Relaxed structures from a DFT study of a free-standing (111) film of 5 cation layers cut from polar orthorhombic (Pca21) Hf0.5Zr0.5O2; polar axis c, Hf and Zr in alternate planes, with 1 × (F⁻ added on the positive face and H⁺ added on the negative face) per 45 Å² cell

They can include metastable forms, forms that only their symmetry keeps from distorting, and reference structures, such as a clean host or a free molecule. Many lattices were held, and may come from another functional. Learned potentials proposed many of the starting structures, and made any amorphous part.

A film (1 F, 1 H, 10 Hf, 40 O and 10 Zr atoms), relaxed in r2SCAN+rVV10:
62
Lattice="7.1419 0 0 3.5415 6.3552 0 0 0 29.3" pbc="T T F"
F 5.987 4.628 7.004
O 0.815 0.284 7.535
O 8.75 5.761 7.563
O 3.683 2.582 7.712
Zr 3.551 4.932 8.212
Zr 1.852 1.721 8.439
O 6.911 2.581 8.433
Hf 5.248 1.333 8.468
Hf 7.205 4.665 8.564
O 3.39 0.322 9.101
O 9.078 3.759 9.238
O 5.091 4.667 9.484
O 6.375 0.057 9.72
O 4.654 2.081 10.366
O 1.602 1.447 10.475
O 7.257 4.651 10.764
Zr 3.498 0.478 11.241
Zr 5.362 3.732 11.326
Hf 8.828 3.388 11.4
Hf 7.183 0.262 11.538
O 3.348 4.524 11.623
O 6.978 2.319 12.033
O 5.463 5.8 12.214
O 5.184 0.237 12.34
O 2.871 2.058 12.58
O 8.193 4.1 13.334
O 5.167 3.46 13.44
O 7.262 0.309 13.768
Zr 7.041 2.49 14.173
Zr 8.924 5.741 14.284
Hf 5.239 5.384 14.352
O 3.373 0.179 14.497
Hf 3.598 2.281 14.467
O 3.379 4.328 14.988
O 5.45 1.466 15.155
O 1.606 2.22 15.258
O 6.449 4.088 15.531
O 4.639 6.077 16.295
O 8.742 5.5 16.404
O 3.666 2.329 16.704
Zr 3.452 4.508 17.109
Zr 1.802 1.379 17.224
Hf 5.232 1.073 17.348
O 6.932 2.192 17.43
Hf 7.159 4.321 17.401
O 6.931 6.337 17.949
O 8.996 3.484 18.078
O 5.178 4.18 18.186
O 10.037 6.1 18.496
O 1.607 1.188 19.32
O 4.598 1.768 19.263
O 7.242 4.384 19.663
Zr 5.325 3.504 20.121
Zr 3.474 0.136 20.167
Hf 8.728 3.019 20.155
Hf 7.032 0.018 20.387
O 3.287 4.123 20.436
O 6.888 2.156 20.871
O 5.279 5.511 20.933
O 8.717 6.203 21.15
O 2.699 1.722 21.512
H 3.167 2.017 22.296

A film (1 F, 1 H, 10 Hf, 40 O and 10 Zr atoms), relaxed in r2SCAN+rVV10:
62
Lattice="7.1419 0 0 3.5415 6.3552 0 0 0 29.3" pbc="T T F"
F 8.372 3.379 7.001
O 0.982 0.129 7.488
O 8.752 5.843 7.595
O 3.692 2.602 7.768
Zr 1.784 1.757 8.328
Zr 3.465 4.938 8.269
Hf 5.152 1.358 8.536
O 6.805 2.549 8.604
Hf 7.338 4.582 8.631
O 3.375 0.265 9.106
O 5.174 4.554 9.332
O 9.1 3.782 9.373
O 6.416 0.034 9.719
O 1.591 1.446 10.446
O 4.589 2.063 10.432
O 7.265 4.643 10.772
Zr 3.462 0.458 11.233
Zr 5.366 3.729 11.293
Hf 8.842 3.351 11.442
Hf 7.18 0.269 11.546
O 3.375 4.508 11.605
O 6.962 2.314 12.035
O 5.448 5.778 12.201
O 5.175 0.208 12.333
O 2.829 2.025 12.61
O 5.154 3.44 13.43
O 8.182 4.086 13.352
O 7.258 0.299 13.77
Zr 7.026 2.478 14.18
Zr 8.913 5.735 14.281
Hf 5.226 5.361 14.352
O 3.359 0.16 14.5
Hf 3.587 2.265 14.478
O 3.368 4.314 14.988
O 5.438 1.449 15.16
O 1.591 2.211 15.271
O 6.423 4.067 15.537
O 4.626 6.061 16.296
O 8.727 5.482 16.406
O 3.654 2.313 16.708
Zr 3.439 4.493 17.11
Zr 1.787 1.363 17.228
Hf 5.219 1.055 17.354
O 6.918 2.176 17.438
Hf 7.146 4.305 17.406
O 6.917 6.321 17.953
O 8.984 3.468 18.083
O 5.163 4.167 18.192
O 10.024 6.083 18.5
O 1.593 1.172 19.326
O 4.584 1.752 19.266
O 7.229 4.37 19.667
Zr 5.311 3.49 20.125
Zr 3.461 0.121 20.171
Hf 8.715 3.004 20.158
Hf 7.019 0.002 20.392
O 3.273 4.108 20.443
O 6.874 2.14 20.873
O 5.266 5.496 20.939
O 8.704 6.189 21.155
O 2.686 1.706 21.515
H 3.155 2.002 22.299
